Relaxed structures: Fm-3m Cu(111) on Fd-3m Ag2MoO4(110)

11 cells of Cu(111) on 1 of Ag2MoO4(110), with [2-31] along [1-10]; the film is strained by +3.0% and −3.4% in the plane and +0.2% along its normal. The learned potential PET-MAD placed the film on the substrate, for up to three pairs of terminations. DFT then relaxed up to 6 Å on each side of the interface, with the rest of the substrate held and the rest of the film rigid, and the same atoms of each slab alone.

The interface (Ag24Cu66Mo12O48), relaxed in r2SCAN+rVV10:
150
Lattice="6.5335 0 0 0 9.2398 0 0 0 44.8" pbc="T T F"
O 3.537 0.597 6.971
O 6.444 1.494 7.007
Ag 0.499 8.697 7.298
O 2.169 7.411 7.683
O 5.073 7.754 8.195
Mo 3.467 8.62 8.151
Ag 1.746 5.443 8.408
Mo 6.421 2.376 8.509
O 4.995 3.45 8.541
Ag 4.962 5.599 8.487
O 1.385 3.336 8.644
O 3.138 0.175 9.697
O 6.346 1.226 9.888
Ag 3.24 3.157 10.1
Ag 0.044 8.08 10.159
O 0.1 5.686 10.325
O 3.298 6.015 10.291
Ag 1.703 1.15 11.578
Ag 4.725 1.185 11.651
O 1.455 3.544 11.732
O 5.084 3.622 11.655
Mo 0.025 4.615 11.73
Mo 3.267 6.988 11.755
O 1.788 7.989 11.795
O 4.724 8.011 11.804
O 0 5.648 13.168
O 3.267 5.902 13.168
Ag 3.267 3.465 13.347
Ag 0 8.085 13.347
O 3.267 1.028 13.526
O 0 1.282 13.526
Mo 3.267 0 14.98
Mo 0 2.31 14.98
O 1.454 3.338 14.98
O 5.079 3.338 14.98
Ag 1.633 5.775 14.98
Ag 4.9 5.775 14.98
O 1.813 8.212 14.98
O 4.721 8.212 14.98
O 3.267 1.028 16.434
O 0 1.282 16.434
Ag 3.267 3.465 16.614
Ag 0 8.085 16.614
O 0 5.648 16.793
O 3.267 5.902 16.793
Ag 1.633 1.155 18.247
Ag 4.9 1.155 18.247
O 1.454 3.592 18.247
O 5.079 3.592 18.247
Mo 0 4.62 18.247
Mo 3.267 6.93 18.247
O 1.813 7.958 18.247
O 4.721 7.958 18.247
O 0 5.648 19.701
O 3.267 5.902 19.701
Ag 3.267 3.465 19.88
Ag 0 8.085 19.88
O 3.267 1.028 20.06
O 0 1.282 20.06
O 5.081 3.384 21.416
Ag 1.785 5.715 21.418
Ag 5.085 5.885 21.445
O 1.822 8.178 21.432
Mo 3.227 0.024 21.537
Mo 6.474 2.287 21.534
O 1.393 3.297 21.55
O 4.702 8.282 21.584
Ag 3.305 3.329 22.946
O 3.091 0.995 23.017
O 6.355 1.331 23.027
Ag 0.141 8.264 23.146
O 0.351 5.817 23.215
O 3.56 5.761 23.174
O 5.333 3.862 24.495
O 2.056 7.781 24.502
Mo 0.273 4.797 24.647
Mo 3.517 6.804 24.599
O 1.662 3.723 24.702
O 4.931 7.84 24.661
Ag 2.137 0.607 25.425
Ag 5.787 0.886 25.365
Ag 3.723 2.809 25.639
O 3.424 5.774 26.108
O 0.253 5.843 26.171
Cu 0.676 0.683 27.628
Cu 5.44 2.34 27.639
Cu 1.307 3.126 27.639
Cu 1.895 5.714 27.626
Cu 0.102 7.45 27.555
Cu 4.842 9.102 27.627
Cu 3.065 1.496 27.729
Cu 6.019 4.793 27.71
Cu 4.256 6.611 27.725
Cu 2.471 8.311 27.694
Cu 3.647 4.031 27.846
Cu 2.144 0.424 29.747
Cu 4.534 1.255 29.742
Cu 0.366 2.093 29.698
Cu 5.148 3.782 29.737
Cu 1.001 4.617 29.675
Cu 3.341 5.486 29.749
Cu 5.728 6.311 29.686
Cu 1.559 7.135 29.668
Cu 3.945 8.005 29.702
Cu 6.317 8.803 29.659
Cu 2.734 2.916 29.77
Cu 6.003 0.979 31.748
Cu 0.658 6.027 31.743
Cu 3.62 0.143 31.777
Cu 1.833 1.824 31.784
Cu 4.228 2.672 31.776
Cu 0.073 3.511 31.758
Cu 2.44 4.35 31.775
Cu 4.817 5.194 31.765
Cu 3.031 6.884 31.764
Cu 5.409 7.713 31.753
Cu 1.239 8.535 31.752
Cu 0.93 0.72 33.817
Cu 3.306 1.56 33.817
Cu 5.682 2.4 33.817
Cu 1.524 3.24 33.817
Cu 3.9 4.08 33.817
Cu 6.276 4.92 33.817
Cu 2.118 5.76 33.817
Cu 4.494 6.6 33.817
Cu 0.336 7.44 33.817
Cu 2.712 8.28 33.817
Cu 5.088 9.12 33.817
Cu 2.392 0.456 35.853
Cu 4.768 1.296 35.853
Cu 0.61 2.136 35.853
Cu 2.986 2.976 35.853
Cu 5.362 3.816 35.853
Cu 1.204 4.655 35.853
Cu 3.58 5.495 35.853
Cu 5.956 6.335 35.853
Cu 1.798 7.176 35.853
Cu 4.174 8.015 35.853
Cu 0.016 8.855 35.853
Cu 3.852 0.193 37.882
Cu 6.228 1.033 37.882
Cu 2.07 1.873 37.882
Cu 4.446 2.713 37.882
Cu 0.288 3.553 37.882
Cu 2.664 4.393 37.882
Cu 5.04 5.233 37.882
Cu 0.882 6.073 37.882
Cu 3.258 6.913 37.882
Cu 5.634 7.753 37.882
Cu 1.476 8.593 37.882

The strained slab of Fm-3m Cu(111) alone (Cu66), relaxed in r2SCAN+rVV10:
66
Lattice="6.5335 0 0 0 9.2398 0 0 0 24" pbc="T T F"
Cu 0.703 0.687 6.92
Cu 3.078 1.525 6.919
Cu 5.453 2.367 6.92
Cu 1.296 3.207 6.918
Cu 3.67 4.045 6.918
Cu 6.047 4.887 6.918
Cu 1.89 5.727 6.918
Cu 4.264 6.566 6.918
Cu 0.107 7.406 6.918
Cu 2.485 8.247 6.918
Cu 4.86 9.086 6.918
Cu 4.539 1.258 8.948
Cu 0.381 2.099 8.948
Cu 2.757 2.937 8.95
Cu 5.132 3.778 8.95
Cu 0.977 4.619 8.947
Cu 3.352 5.459 8.949
Cu 5.727 6.298 8.949
Cu 1.571 7.139 8.949
Cu 3.945 7.979 8.949
Cu 6.321 8.819 8.949
Cu 2.162 0.418 8.95
Cu 3.628 0.15 10.983
Cu 6.004 0.989 10.983
Cu 1.846 1.829 10.984
Cu 4.223 2.669 10.983
Cu 0.066 3.51 10.982
Cu 2.441 4.349 10.983
Cu 4.817 5.19 10.984
Cu 0.659 6.029 10.983
Cu 3.035 6.87 10.983
Cu 5.41 7.709 10.983
Cu 1.252 8.548 10.984
Cu 0.933 0.719 13.017
Cu 3.309 1.559 13.017
Cu 5.685 2.399 13.017
Cu 1.528 3.239 13.017
Cu 3.903 4.079 13.017
Cu 6.279 4.919 13.017
Cu 2.121 5.759 13.017
Cu 4.497 6.599 13.017
Cu 0.34 7.439 13.017
Cu 2.715 8.279 13.017
Cu 5.091 9.119 13.017
Cu 2.395 0.455 15.053
Cu 4.771 1.295 15.053
Cu 0.614 2.135 15.053
Cu 2.989 2.975 15.053
Cu 5.365 3.815 15.053
Cu 1.207 4.655 15.053
Cu 3.583 5.495 15.053
Cu 5.959 6.335 15.053
Cu 1.801 7.175 15.053
Cu 4.177 8.014 15.053
Cu 0.019 8.854 15.053
Cu 3.855 0.192 17.082
Cu 6.231 1.032 17.082
Cu 2.073 1.872 17.082
Cu 4.449 2.712 17.082
Cu 0.291 3.552 17.082
Cu 2.667 4.392 17.082
Cu 5.043 5.232 17.082
Cu 0.885 6.072 17.082
Cu 3.261 6.912 17.082
Cu 5.637 7.752 17.082
Cu 1.479 8.592 17.082
